Relaxed structures from a DFT study of Ti substituting for Si at the (110) twin boundary in MnP-type NiSi

They can include metastable forms and reference structures, such as a clean host or a free molecule. Learned potentials proposed many of the starting structures, and made any amorphous part.

A slab (72 Ni, 71 Si and 1 Ti atoms), relaxed in r2SCAN with the first 24 atoms held:
144
Lattice="5.5689 6.1081 0 -5.5689 6.1081 0 0 0 37.12" pbc="T T F"
Si -1.821 2.359 17.306
Si -1.821 8.467 17.306
Ni 0.339 1.717 17.931
Ni -2.386 4.613 17.909
Ni 3.183 4.613 17.909
Ni 0.339 7.825 17.931
Si 1.032 3.9 18.268
Si 1.032 10.008 18.268
Si -3.737 6.305 18.835
Si 1.832 6.305 18.835
Ni -0.304 5.476 19.248
Ni -3.089 8.527 19.225
Ni 2.48 8.527 19.225
Ni -0.304 11.584 19.248
Si -0.96 3.261 19.644
Si -0.96 9.369 19.644
Si -1.754 6.962 20.218
Si 3.815 6.962 20.218
Ni -2.452 4.786 20.535
Ni 3.117 4.786 20.535
Ni 0.395 1.574 20.56
Ni 0.395 7.682 20.56
Si -4.607 5.432 21.175
Si 0.962 5.431 21.175
Si -1.676 5.711 6.489
Si 3.894 5.71 6.488
Ni 0.269 0.663 6.887
Ni -2.465 3.625 6.941
Ni 3.104 3.624 6.941
Ni 0.269 6.771 6.886
Si 0.973 2.78 7.088
Si 0.973 8.889 7.087
Si -3.852 5.216 7.541
Si 1.717 5.217 7.541
Ni -3.096 7.354 8.02
Ni 2.472 7.354 8.021
Ni -0.345 4.446 8.069
Ni -0.345 10.554 8.07
Si -0.965 6.738 8.689
Si 4.603 6.738 8.689
Si -1.858 2.967 8.977
Si -1.858 9.075 8.977
Ni 0.362 2.298 9.462
Ni -2.451 5.242 9.475
Ni 3.118 5.242 9.474
Ni 0.362 8.406 9.462
Si 0.936 4.534 9.972
Si 0.936 10.642 9.972
Si -3.68 6.991 10.335
Si 1.889 6.99 10.335
Ni 2.451 3.127 10.916
Ni -0.331 6.239 10.871
Ni 5.238 6.239 10.871
Ni 2.451 9.236 10.917
Si -0.925 2.392 11.378
Si -0.925 8.501 11.377
Si -1.856 4.842 11.762
Si 3.712 4.842 11.762
Ni 0.349 4.102 12.249
Ni -2.437 7.093 12.315
Ni 3.132 7.093 12.315
Ni 0.349 10.21 12.25
Si -4.627 6.368 12.769
Si 0.943 6.368 12.769
Si 1.857 2.696 13.175
Si 1.857 8.804 13.175
Ni -0.328 1.973 13.664
Ni -3.115 4.957 13.697
Ni 2.454 4.957 13.697
Ni -0.328 8.081 13.663
Si -0.923 4.231 14.15
Si -0.923 10.339 14.151
Si -1.835 6.656 14.595
Si 3.735 6.656 14.595
Ni -5.215 5.936 15.036
Ni 0.354 5.936 15.036
Ni -2.43 2.81 15.074
Ni -2.43 8.918 15.073
Si 0.943 2.055 15.608
Si 0.942 8.163 15.607
Si -3.677 4.532 15.965
Si 1.892 4.532 15.966
Ni -0.319 3.79 16.378
Ni -0.319 9.898 16.38
Ni -3.121 6.759 16.512
Ni 2.448 6.758 16.512
Si -0.886 6.076 16.999
Si 4.683 6.076 16.999
Si 1.896 3.04 21.465
Si 1.897 9.145 21.477
Ni -0.345 3.728 21.948
Ni -0.34 9.834 21.977
Ni -3.112 6.869 22.086
Ni 2.463 6.865 22.113
Si -0.899 1.499 22.516
Si -0.892 7.595 22.495
Si -1.849 5.132 22.854
Si 3.72 5.133 22.89
Ni -2.434 2.906 23.443
Ni -5.233 5.886 23.415
Ni 0.364 5.887 23.404
Ni -2.429 9.01 23.426
Si 0.955 3.63 23.851
Si 0.971 9.755 23.878
Si -3.752 7.325 24.293
Si 1.872 7.308 24.365
Ni -0.307 8.065 24.726
Ni -0.349 1.955 24.773
Ni 2.458 5.046 24.836
Ni -3.115 5.077 24.783
Si -0.969 5.809 25.26
Si 4.673 5.857 25.401
Si -1.747 9.5 25.646
Si -1.903 3.346 25.73
Ni 0.283 4.096 26.066
Ni -2.423 7.275 26.101
Ni 0.43 10.273 26.166
Ni 3.107 7.219 26.294
Si 0.981 1.829 26.688
Si 0.822 7.999 26.758
Si 1.663 5.614 27.002
Si -3.516 5.519 27.186
Ni 2.408 3.459 27.371
Ni -0.501 6.232 27.531
Ni 5.39 6.194 27.692
Ni 2.466 9.293 27.68
Si -1.012 10.106 28.008
Si -0.838 3.936 28.067
Si 3.941 7.675 28.612
Ni 3.069 5.609 28.704
Ti -2.298 7.629 28.657
Ni 0.561 2.293 28.875
Ni 0.105 8.379 28.949
Ni -2.371 5.165 29.134
Si 0.862 6.221 29.426
Si 2.004 3.945 29.734
Si -4.323 6.299 29.744
Si 1.475 9.924 29.919
Ni 2.26 7.824 30.022
Ni -0.462 11.021 29.996
Ni -0.11 4.405 30.168
Si -1.843 3.213 30.629
Ni -3.295 8.093 30.712
Si -1.323 9.122 30.71

A slab (72 Ni, 71 Si and 1 Ti atoms), relaxed in r2SCAN with the first 24 atoms held:
144
Lattice="5.5689 6.1081 0 -5.5689 6.1081 0 0 0 37.12" pbc="T T F"
Si -1.821 2.359 17.306
Si -1.821 8.467 17.306
Ni 0.339 1.717 17.931
Ni -2.386 4.613 17.909
Ni 3.183 4.613 17.909
Ni 0.339 7.825 17.931
Si 1.032 3.9 18.268
Si 1.032 10.008 18.268
Si -3.737 6.305 18.835
Si 1.832 6.305 18.835
Ni -0.304 5.476 19.248
Ni -3.089 8.527 19.225
Ni 2.48 8.527 19.225
Ni -0.304 11.584 19.248
Si -0.96 3.261 19.644
Si -0.96 9.369 19.644
Si -1.754 6.962 20.218
Si 3.815 6.962 20.218
Ni -2.452 4.786 20.535
Ni 3.117 4.786 20.535
Ni 0.395 1.574 20.56
Ni 0.395 7.682 20.56
Si -4.607 5.432 21.175
Si 0.962 5.431 21.175
Si -1.678 5.714 6.49
Si 3.891 5.714 6.49
Ni 0.268 0.665 6.887
Ni -2.466 3.626 6.942
Ni 3.103 3.627 6.942
Ni 0.268 6.773 6.887
Si 0.973 2.782 7.088
Si 0.973 8.891 7.088
Si -3.854 5.218 7.542
Si 1.715 5.218 7.542
Ni -3.097 7.355 8.02
Ni 2.472 7.355 8.02
Ni -0.346 4.447 8.07
Ni -0.346 10.556 8.071
Si -0.966 6.739 8.691
Si 4.603 6.739 8.691
Si -1.859 2.968 8.977
Si -1.859 9.076 8.977
Ni 0.361 2.3 9.463
Ni -2.452 5.243 9.476
Ni 3.118 5.243 9.475
Ni 0.361 8.408 9.463
Si 0.935 4.535 9.973
Si 0.935 10.643 9.973
Si -3.68 6.992 10.335
Si 1.889 6.992 10.335
Ni 2.45 3.129 10.917
Ni -0.332 6.241 10.872
Ni 5.237 6.24 10.872
Ni 2.45 9.237 10.918
Si -0.925 2.394 11.378
Si -0.925 8.502 11.378
Si -1.856 4.843 11.762
Si 3.712 4.843 11.763
Ni 0.348 4.103 12.25
Ni -2.437 7.094 12.315
Ni 3.132 7.094 12.316
Ni 0.348 10.212 12.251
Si -4.627 6.37 12.77
Si 0.942 6.369 12.77
Si 1.857 2.697 13.176
Si 1.857 8.805 13.176
Ni -0.328 1.974 13.665
Ni -3.115 4.958 13.697
Ni 2.454 4.958 13.697
Ni -0.329 8.082 13.664
Si -0.923 4.232 14.15
Si -0.923 10.34 14.151
Si -1.834 6.657 14.596
Si 3.734 6.657 14.596
Ni -5.215 5.936 15.036
Ni 0.354 5.937 15.036
Ni -2.43 2.811 15.074
Ni -2.43 8.918 15.074
Si 0.942 2.056 15.608
Si 0.942 8.165 15.607
Si -3.677 4.533 15.965
Si 1.892 4.533 15.965
Ni -0.319 3.791 16.378
Ni -0.319 9.899 16.381
Ni -3.121 6.759 16.512
Ni 2.447 6.759 16.513
Si -0.886 6.076 16.999
Si 4.683 6.076 16.999
Si 1.895 3.038 21.48
Si 1.893 9.146 21.478
Ni -0.343 3.725 21.959
Ni -0.335 9.832 21.99
Ni -3.111 6.869 22.101
Ni 2.466 6.863 22.098
Si -0.895 1.499 22.507
Si -0.904 7.61 22.503
Si -1.855 5.128 22.867
Si 3.727 5.132 22.884
Ni -2.434 2.909 23.438
Ni -5.219 5.883 23.406
Ni 0.353 5.891 23.368
Ni -2.436 9.011 23.455
Si 0.959 3.639 23.872
Si 0.941 9.752 23.925
Si -3.73 7.308 24.331
Si 1.853 7.311 24.299
Ni -0.322 1.932 24.757
Ni -3.119 5.049 24.829
Ni 2.466 5.062 24.818
Ni -0.347 8.06 24.759
Si -0.941 5.781 25.232
Si 4.678 5.771 25.354
Si -1.785 3.372 25.704
Si -1.881 9.46 25.738
Ni 0.388 4.085 26.127
Ni -2.447 7.214 26.193
Ni 3.166 7.206 26.179
Ni 0.318 10.177 26.287
Si 1.017 7.924 26.603
Si 0.912 1.835 26.739
Si -3.707 5.536 27.15
Si 1.837 5.527 27.181
Ni -0.326 6.23 27.395
Ni 2.517 9.438 27.546
Ni 2.416 3.254 27.678
Ni 5.224 6.225 27.661
Si -0.815 4.018 28.109
Si -1.089 10.183 28.152
Si 3.561 7.649 28.402
Si -1.675 7.666 28.432
Ni 0.439 8.656 28.608
Ni 0.367 2.182 28.995
Ni -2.329 5.472 28.976
Ni 2.978 5.474 29.13
Si -4.378 6.259 29.608
Ti 0.242 6.07 29.767
Ni -1.619 3.147 30.03
Si 1.611 3.797 29.975
Si 1.808 9.932 30.056
Ni 2.066 7.641 30.177
Ni -2.911 7.904 30.193
Ni -0.333 10.826 30.199
Si 4.326 6.888 30.559
Si -0.497 8.478 30.687

A slab (72 Ni, 71 Si and 1 Ti atoms), relaxed in r2SCAN with the first 24 atoms held:
144
Lattice="5.5689 6.1081 0 -5.5689 6.1081 0 0 0 37.12" pbc="T T F"
Si -1.821 2.359 17.306
Si -1.821 8.467 17.306
Ni 0.339 1.717 17.931
Ni -2.386 4.613 17.909
Ni 3.183 4.613 17.909
Ni 0.339 7.825 17.931
Si 1.032 3.9 18.268
Si 1.032 10.008 18.268
Si -3.737 6.305 18.835
Si 1.832 6.305 18.835
Ni -0.304 5.476 19.248
Ni -3.089 8.527 19.225
Ni 2.48 8.527 19.225
Ni -0.304 11.584 19.248
Si -0.96 3.261 19.644
Si -0.96 9.369 19.644
Si -1.754 6.962 20.218
Si 3.815 6.962 20.218
Ni -2.452 4.786 20.535
Ni 3.117 4.786 20.535
Ni 0.395 1.574 20.56
Ni 0.395 7.682 20.56
Si -4.607 5.432 21.175
Si 0.962 5.431 21.175
Si -1.703 5.747 6.587
Ni 0.295 6.774 6.893
Ni 0.351 0.822 6.951
Ni 3.2 3.627 6.983
Ni -2.519 3.662 6.981
Si 1.12 2.89 7.128
Si 0.867 8.953 7.132
Si -3.911 5.258 7.545
Si 1.865 5.301 7.503
Ni -0.292 4.471 8.044
Ni -3.036 7.365 8.06
Ni 2.375 7.481 8.157
Ni -0.363 10.649 8.193
Si 4.501 6.737 8.558
Si -0.904 6.775 8.72
Si -1.816 3.005 8.974
Si -1.852 9.125 9.036
Ni 0.361 2.301 9.416
Ni -2.429 5.262 9.465
Ni 3.094 5.285 9.528
Ni 0.347 8.47 9.551
Si 0.932 4.553 9.956
Si 0.984 10.676 9.995
Si -3.675 7.016 10.333
Si 1.852 7.005 10.383
Ni 5.237 6.25 10.813
Ni 2.434 3.153 10.943
Ni -0.336 6.256 10.896
Ni 2.474 9.246 10.916
Si -0.9 2.386 11.358
Si -0.956 8.513 11.419
Si -1.848 4.848 11.758
Si 3.725 4.86 11.776
Ni 0.346 4.105 12.244
Ni 0.355 10.21 12.248
Ni -2.45 7.096 12.329
Ni 3.143 7.101 12.307
Si -4.644 6.364 12.746
Si 0.944 6.373 12.787
Si 1.846 2.699 13.184
Si 1.864 8.801 13.177
Ni -0.33 1.973 13.659
Ni -3.118 4.956 13.685
Ni 2.454 4.959 13.703
Ni -0.329 8.084 13.683
Si -0.922 4.233 14.146
Si -0.924 10.34 14.149
Si -1.839 6.651 14.601
Si 3.733 6.661 14.591
Ni -5.217 5.935 15.03
Ni 0.351 5.937 15.045
Ni -2.428 2.814 15.078
Ni -2.433 8.916 15.076
Si 0.938 2.054 15.605
Si 0.948 8.164 15.615
Si -3.677 4.536 15.961
Si 1.89 4.53 15.967
Ni -0.319 3.791 16.381
Ni -0.317 9.899 16.377
Ni -3.126 6.76 16.517
Ni 2.45 6.756 16.514
Si -0.89 6.078 17.002
Si 4.686 6.075 16.997
Si 1.898 3.036 21.466
Si 1.894 9.146 21.466
Ni -0.34 3.725 21.955
Ni -0.342 9.836 21.96
Ni -3.106 6.863 22.112
Ni 2.463 6.864 22.108
Si -0.892 1.494 22.505
Si -0.89 7.606 22.507
Si -1.836 5.131 22.858
Si 3.73 5.135 22.868
Ni -2.432 2.907 23.425
Ni -5.216 5.884 23.417
Ni 0.354 5.885 23.408
Ni -2.431 9.017 23.431
Si 0.962 3.636 23.862
Si 0.958 9.739 23.865
Si -3.717 7.323 24.332
Si 1.843 7.327 24.33
Ni -0.329 1.943 24.75
Ni -3.104 5.067 24.787
Ni 2.459 5.071 24.802
Ni -0.334 8.052 24.759
Si -0.926 5.803 25.317
Si 4.652 5.81 25.342
Si -1.842 3.353 25.681
Si -1.847 9.471 25.686
Ni 0.36 4.096 26.123
Ni 0.364 10.205 26.128
Ni -2.426 7.218 26.214
Ni 3.13 7.203 26.206
Si 0.932 1.813 26.692
Si 0.905 7.952 26.724
Si -3.664 5.483 27.087
Si 1.846 5.516 27.121
Ni 2.432 3.259 27.598
Ni -0.33 6.232 27.597
Ni 2.45 9.356 27.592
Ni 5.3 6.19 27.654
Si -0.89 3.974 28.044
Si -0.973 10.08 28.017
Si 3.757 7.686 28.384
Si -1.843 7.628 28.519
Ni 0.346 2.267 28.902
Ni -2.36 5.382 28.97
Ni 3.144 5.468 29.018
Ni 0.263 8.423 28.961
Si -4.36 6.176 29.51
Si 0.927 6.193 29.586
Si 1.798 3.835 29.864
Si 1.754 9.892 29.898
Ni 2.405 7.735 30.104
Ni -0.31 10.777 30.062
Ni -0.277 4.419 30.179
Ni -3.181 7.865 30.248
Ti 4.696 6.994 30.677
Si -1.459 9.102 30.749
Si -1.856 3.224 31.104

A slab (72 Ni, 71 Si and 1 Ti atoms), relaxed in r2SCAN with the first 24 atoms held:
144
Lattice="5.5689 6.1081 0 -5.5689 6.1081 0 0 0 37.12" pbc="T T F"
Si -1.821 2.359 17.306
Si -1.821 8.467 17.306
Ni 0.339 1.717 17.931
Ni -2.386 4.613 17.909
Ni 3.183 4.613 17.909
Ni 0.339 7.825 17.931
Si 1.032 3.9 18.268
Si 1.032 10.008 18.268
Si -3.737 6.305 18.835
Si 1.832 6.305 18.835
Ni -0.304 5.476 19.248
Ni -3.089 8.527 19.225
Ni 2.48 8.527 19.225
Ni -0.304 11.584 19.248
Si -0.96 3.261 19.644
Si -0.96 9.369 19.644
Si -1.754 6.962 20.218
Si 3.815 6.962 20.218
Ni -2.452 4.786 20.535
Ni 3.117 4.786 20.535
Ni 0.395 1.574 20.56
Ni 0.395 7.682 20.56
Si -4.607 5.432 21.175
Si 0.962 5.431 21.175
Si -1.68 5.821 6.561
Si 3.674 5.837 6.705
Ni 0.191 0.673 6.894
Ti 1.041 5.929 6.919
Ni -2.431 3.67 6.98
Ni 2.889 3.772 6.995
Ni -0.933 7.978 6.998
Si 1.099 8.803 7.024
Si 0.867 2.853 7.13
Si -3.896 5.219 7.524
Ni -3.152 7.365 8.01
Ni -0.384 10.509 7.963
Ni 2.532 7.408 8.127
Ni -0.416 4.454 8.157
Si -0.899 6.616 8.757
Si 4.659 6.741 8.767
Si -1.897 9.082 8.914
Si -1.838 2.979 9.061
Ni 3.124 5.233 9.443
Ni 0.358 8.379 9.423
Ni 0.384 2.338 9.532
Ni -2.518 5.243 9.507
Si 0.97 4.596 9.905
Si 0.861 10.633 9.939
Si 1.894 6.973 10.329
Si -3.685 6.992 10.362
Ni 2.462 3.143 10.886
Ni -0.338 6.265 10.934
Ni 5.251 6.266 10.918
Ni 2.416 9.244 10.924
Si -0.93 8.523 11.342
Si -0.939 2.403 11.417
Si 3.704 4.861 11.736
Si -1.878 4.848 11.769
Ni 0.346 4.115 12.223
Ni 0.338 10.221 12.247
Ni -2.432 7.113 12.331
Ni 3.127 7.098 12.332
Si -4.61 6.383 12.797
Si 0.955 6.373 12.79
Si 1.853 2.712 13.159
Si 1.847 8.816 13.175
Ni -0.33 1.982 13.682
Ni -3.115 4.958 13.713
Ni 2.458 4.955 13.689
Ni -0.33 8.083 13.653
Si -0.919 4.236 14.143
Si -0.922 10.344 14.144
Si -1.83 6.659 14.6
Si 3.733 6.655 14.605
Ni -5.216 5.934 15.048
Ni 0.356 5.936 15.044
Ni -2.432 2.811 15.073
Ni -2.429 8.921 15.065
Si 0.948 2.056 15.61
Si 0.938 8.164 15.603
Si -3.677 4.53 15.971
Si 1.897 4.533 15.962
Ni -0.317 3.788 16.376
Ni -0.319 9.899 16.379
Ni -3.12 6.759 16.516
Ni 2.444 6.762 16.52
Si -0.886 6.075 17.002
Si 4.68 6.077 17.004
Si 1.897 3.034 21.467
Si 1.897 9.143 21.468
Ni -0.342 3.723 21.956
Ni -0.342 9.832 21.956
Ni -3.105 6.86 22.112
Ni 2.464 6.86 22.113
Si -0.892 1.494 22.507
Si -0.891 7.603 22.506
Si -1.838 5.129 22.864
Si 3.731 5.129 22.864
Ni -2.435 2.901 23.431
Ni -5.216 5.882 23.408
Ni 0.353 5.883 23.407
Ni -2.436 9.009 23.431
Si 0.953 3.628 23.864
Si 0.954 9.736 23.864
Si -3.719 7.315 24.341
Si 1.851 7.315 24.342
Ni -0.333 1.935 24.758
Ni -3.113 5.062 24.792
Ni 2.456 5.062 24.791
Ni -0.333 8.044 24.758
Si -0.927 5.799 25.323
Si 4.642 5.799 25.324
Si -1.86 3.339 25.686
Si -1.86 9.448 25.684
Ni 0.35 4.076 26.116
Ni 0.35 10.184 26.117
Ni -2.436 7.199 26.231
Ni 3.133 7.199 26.232
Si 0.909 1.816 26.721
Si 0.909 7.925 26.721
Si -3.726 5.487 27.082
Si 1.841 5.487 27.08
Ni 2.439 3.238 27.599
Ni -0.317 6.191 27.611
Ni 5.253 6.191 27.612
Ni 2.439 9.346 27.6
Si -0.971 3.975 27.994
Si -0.971 10.084 27.993
Si -1.796 7.628 28.52
Si 3.775 7.628 28.521
Ni 0.312 2.349 28.91
Ni -2.43 5.445 28.913
Ni 3.139 5.446 28.91
Ni 0.31 8.457 28.91
Si -4.502 6.296 29.512
Si 1.067 6.296 29.511
Si 1.752 3.905 29.874
Si 1.748 10.014 29.875
Ni -0.296 4.685 30.008
Ni -0.299 10.795 30.008
Ni -3.199 7.905 30.16
Ni 2.369 7.906 30.159
Si -1.514 3.049 30.623
Si -1.509 9.153 30.622

A slab (72 Ni and 72 Si atoms), relaxed in r2SCAN with the first 24 atoms held:
144
Lattice="5.5689 6.1081 0 -5.5689 6.1081 0 0 0 37.12" pbc="T T F"
Si -1.821 2.359 17.306
Si -1.821 8.467 17.306
Ni 0.339 1.717 17.931
Ni -2.386 4.613 17.909
Ni 3.183 4.613 17.909
Ni 0.339 7.825 17.931
Si 1.032 3.9 18.268
Si 1.032 10.008 18.268
Si -3.737 6.305 18.835
Si 1.832 6.305 18.835
Ni -0.304 5.476 19.248
Ni -3.089 8.527 19.225
Ni 2.48 8.527 19.225
Ni -0.304 11.584 19.248
Si -0.96 3.261 19.644
Si -0.96 9.369 19.644
Si -1.754 6.962 20.218
Si 3.815 6.962 20.218
Ni -2.452 4.786 20.535
Ni 3.117 4.786 20.535
Ni 0.395 1.574 20.56
Ni 0.395 7.682 20.56
Si -4.607 5.432 21.175
Si 0.962 5.431 21.175
Si -1.636 5.83 6.548
Si 3.746 5.765 6.551
Ni 0.205 0.614 6.819
Ni -2.414 3.671 6.943
Ni 2.927 3.698 6.962
Ni -0.955 8.024 7.033
Si 1.1 8.818 7.033
Si 0.851 2.762 7.08
Si -3.877 5.213 7.514
Si 1.592 5.341 7.604
Ni -3.171 7.379 8.009
Ni -0.377 10.5 7.979
Ni -0.372 4.444 8.1
Ni 2.522 7.355 8.062
Si -0.825 6.604 8.709
Si 4.672 6.694 8.706
Si -1.843 2.954 9.003
Si -1.896 9.071 8.953
Ni 0.362 8.389 9.429
Ni 0.369 2.312 9.489
Ni -2.477 5.245 9.459
Ni 3.121 5.234 9.466
Si 0.893 10.633 9.931
Si 0.93 4.541 10.001
Si -3.678 6.984 10.332
Si 1.889 6.989 10.331
Ni 2.454 3.124 10.915
Ni 5.242 6.247 10.888
Ni -0.339 6.258 10.912
Ni 2.435 9.242 10.905
Si -0.935 2.4 11.392
Si -0.927 8.517 11.352
Si -1.876 4.844 11.759
Si 3.714 4.845 11.761
Ni 0.347 10.215 12.246
Ni 0.341 4.108 12.258
Ni -2.435 7.099 12.315
Ni 3.13 7.095 12.319
Si -4.619 6.375 12.775
Si 0.953 6.372 12.783
Si 1.857 2.699 13.173
Si 1.856 8.812 13.17
Ni -0.329 1.976 13.669
Ni -3.118 4.959 13.703
Ni 2.457 4.955 13.699
Ni -0.328 8.082 13.654
Si -0.919 10.34 14.148
Si -0.931 4.234 14.154
Si -1.834 6.66 14.595
Si 3.735 6.656 14.599
Ni -5.215 5.936 15.039
Ni 0.354 5.935 15.038
Ni -2.433 2.809 15.074
Ni -2.428 8.92 15.071
Si 0.944 2.056 15.61
Si 0.938 8.163 15.604
Si -3.677 4.532 15.968
Si 1.894 4.532 15.966
Ni -0.319 3.789 16.38
Ni -0.319 9.899 16.379
Ni -3.121 6.759 16.514
Ni 2.446 6.761 16.514
Si -0.886 6.076 17
Si 4.683 6.075 17.001
Si 1.897 3.034 21.468
Si 1.897 9.143 21.468
Ni -0.342 3.723 21.956
Ni -0.342 9.832 21.956
Ni -3.105 6.86 22.112
Ni 2.463 6.86 22.112
Si -0.892 1.495 22.507
Si -0.891 7.603 22.507
Si -1.838 5.129 22.864
Si 3.731 5.129 22.864
Ni -2.435 2.901 23.431
Ni -5.216 5.883 23.407
Ni 0.353 5.883 23.407
Ni -2.435 9.01 23.431
Si 0.954 3.628 23.864
Si 0.954 9.736 23.864
Si -3.718 7.315 24.341
Si 1.85 7.315 24.341
Ni -0.333 1.936 24.758
Ni -3.113 5.062 24.791
Ni 2.456 5.062 24.791
Ni -0.333 8.044 24.758
Si -0.927 5.799 25.323
Si 4.642 5.799 25.323
Si -1.86 3.34 25.685
Si -1.86 9.448 25.685
Ni 0.35 4.076 26.116
Ni 0.35 10.184 26.116
Ni -2.436 7.199 26.231
Ni 3.133 7.199 26.231
Si 0.909 1.817 26.721
Si 0.909 7.925 26.721
Si -3.727 5.487 27.081
Si 1.842 5.487 27.081
Ni 2.439 3.238 27.6
Ni -0.316 6.191 27.611
Ni 5.253 6.191 27.611
Ni 2.439 9.347 27.599
Si -0.971 3.975 27.993
Si -0.971 10.084 27.993
Si -1.795 7.628 28.52
Si 3.773 7.628 28.52
Ni 0.311 2.349 28.91
Ni -2.43 5.445 28.911
Ni 3.139 5.445 28.911
Ni 0.311 8.457 28.91
Si -4.501 6.296 29.512
Si 1.068 6.296 29.512
Si 1.75 3.905 29.875
Si 1.75 10.013 29.875
Ni -0.298 4.686 30.007
Ni -0.297 10.794 30.007
Ni -3.199 7.905 30.16
Ni 2.37 7.905 30.16
Si -1.511 3.046 30.623
Si -1.511 9.155 30.623

A slab (72 Ni, 71 Si and 1 Ti atoms), relaxed in r2SCAN with the first 24 atoms held:
144
Lattice="5.5689 6.1081 0 -5.5689 6.1081 0 0 0 37.12" pbc="T T F"
Si -1.821 2.359 17.306
Si -1.821 8.467 17.306
Ni 0.339 1.717 17.931
Ni -2.386 4.613 17.909
Ni 3.183 4.613 17.909
Ni 0.339 7.825 17.931
Si 1.032 3.9 18.268
Si 1.032 10.008 18.268
Si -3.737 6.305 18.835
Si 1.832 6.305 18.835
Ni -0.304 5.476 19.248
Ni -3.089 8.527 19.225
Ni 2.48 8.527 19.225
Ni -0.304 11.584 19.248
Si -0.96 3.261 19.644
Si -0.96 9.369 19.644
Si -1.754 6.962 20.218
Si 3.815 6.962 20.218
Ni -2.452 4.786 20.535
Ni 3.117 4.786 20.535
Ni 0.395 1.574 20.56
Ni 0.395 7.682 20.56
Si -4.607 5.432 21.175
Si 0.962 5.431 21.175
Si -1.678 5.715 6.491
Si 3.891 5.715 6.491
Ni 0.267 0.666 6.888
Ni -2.466 3.627 6.942
Ni 3.103 3.627 6.942
Ni 0.268 6.774 6.888
Si 0.972 2.783 7.088
Si 0.972 8.891 7.088
Si -3.854 5.218 7.542
Si 1.715 5.218 7.543
Ni -3.097 7.355 8.02
Ni 2.472 7.355 8.02
Ni -0.347 4.448 8.071
Ni -0.347 10.556 8.071
Si -0.966 6.74 8.691
Si 4.603 6.739 8.691
Si -1.859 2.968 8.977
Si -1.859 9.077 8.978
Ni 0.361 2.3 9.463
Ni -2.452 5.244 9.475
Ni 3.117 5.244 9.476
Ni 0.361 8.408 9.463
Si 0.935 4.535 9.973
Si 0.935 10.644 9.973
Si -3.68 6.993 10.336
Si 1.889 6.993 10.335
Ni 2.45 3.13 10.918
Ni -0.332 6.241 10.873
Ni 5.237 6.241 10.872
Ni 2.45 9.237 10.917
Si -0.926 2.394 11.378
Si -0.926 8.502 11.379
Si -1.857 4.844 11.763
Si 3.712 4.844 11.763
Ni 0.348 10.212 12.25
Ni 0.348 4.104 12.251
Ni -2.437 7.094 12.316
Ni 3.131 7.094 12.316
Si -4.626 6.369 12.77
Si 0.942 6.37 12.77
Si 1.857 2.697 13.176
Si 1.857 8.806 13.176
Ni -0.329 1.974 13.663
Ni -3.115 4.958 13.699
Ni 2.454 4.958 13.698
Ni -0.328 8.082 13.665
Si -0.923 10.341 14.15
Si -0.923 4.232 14.151
Si -1.835 6.657 14.597
Si 3.735 6.657 14.596
Ni -5.215 5.936 15.037
Ni 0.354 5.936 15.037
Ni -2.43 2.811 15.074
Ni -2.43 8.919 15.074
Si 0.942 2.056 15.607
Si 0.942 8.164 15.608
Si -3.678 4.532 15.967
Si 1.892 4.532 15.966
Ni -0.318 3.79 16.381
Ni -0.319 9.899 16.377
Ni -3.122 6.759 16.514
Ni 2.448 6.759 16.512
Si -0.886 6.076 17
Si 4.683 6.076 17
Si 1.904 3.03 21.482
Si 1.901 9.142 21.452
Ni -0.357 9.839 21.918
Ni -0.33 3.712 21.964
Ni -3.108 6.857 22.131
Ni 2.462 6.864 22.107
Si -0.88 1.482 22.517
Si -0.898 7.617 22.516
Si -1.813 5.134 22.849
Si 3.715 5.126 22.853
Ni -2.42 2.898 23.419
Ni -5.217 5.874 23.43
Ni 0.348 5.888 23.403
Ni -2.44 9.023 23.458
Si 0.98 9.713 23.771
Si 0.947 3.635 23.891
Si 1.815 7.336 24.334
Si -3.699 7.326 24.368
Ni -3.085 5.085 24.744
Ni -0.331 1.947 24.789
Ni 2.421 5.093 24.783
Ni -0.353 8.057 24.767
Si 4.547 5.819 25.264
Si -0.896 5.831 25.364
Si -1.86 3.384 25.661
Si -1.869 9.492 25.749
Ni 0.351 10.259 25.887
Ni 0.376 4.118 26.169
Ni 3.077 7.255 26.216
Ni -2.417 7.205 26.3
Si 0.981 1.913 26.715
Si 0.864 7.915 26.746
Si -3.842 5.534 27.006
Si 1.99 5.447 27.194
Ni 5.138 6.355 27.426
Ni 2.324 9.409 27.535
Ni 2.553 3.226 27.729
Ni -0.221 6.137 27.712
Si -1.066 3.967 27.978
Ti -0.463 10.085 28.129
Si 3.625 7.621 28.517
Si -1.728 7.571 28.591
Ni -2.555 5.469 28.824
Ni 0.193 2.306 28.863
Ni 3.265 5.306 29.142
Ni 0.445 8.207 29.138
Si -4.772 6.163 29.41
Si 1.159 6.121 29.696
Si 1.554 3.771 29.93
Si 2.039 9.821 29.891
Ni -0.487 4.68 29.996
Ni -3.36 7.741 30.061
Ni 2.534 7.689 30.404
Si -1.756 9.21 30.397
Ni -0.012 10.483 30.419
Si -1.224 2.761 30.753
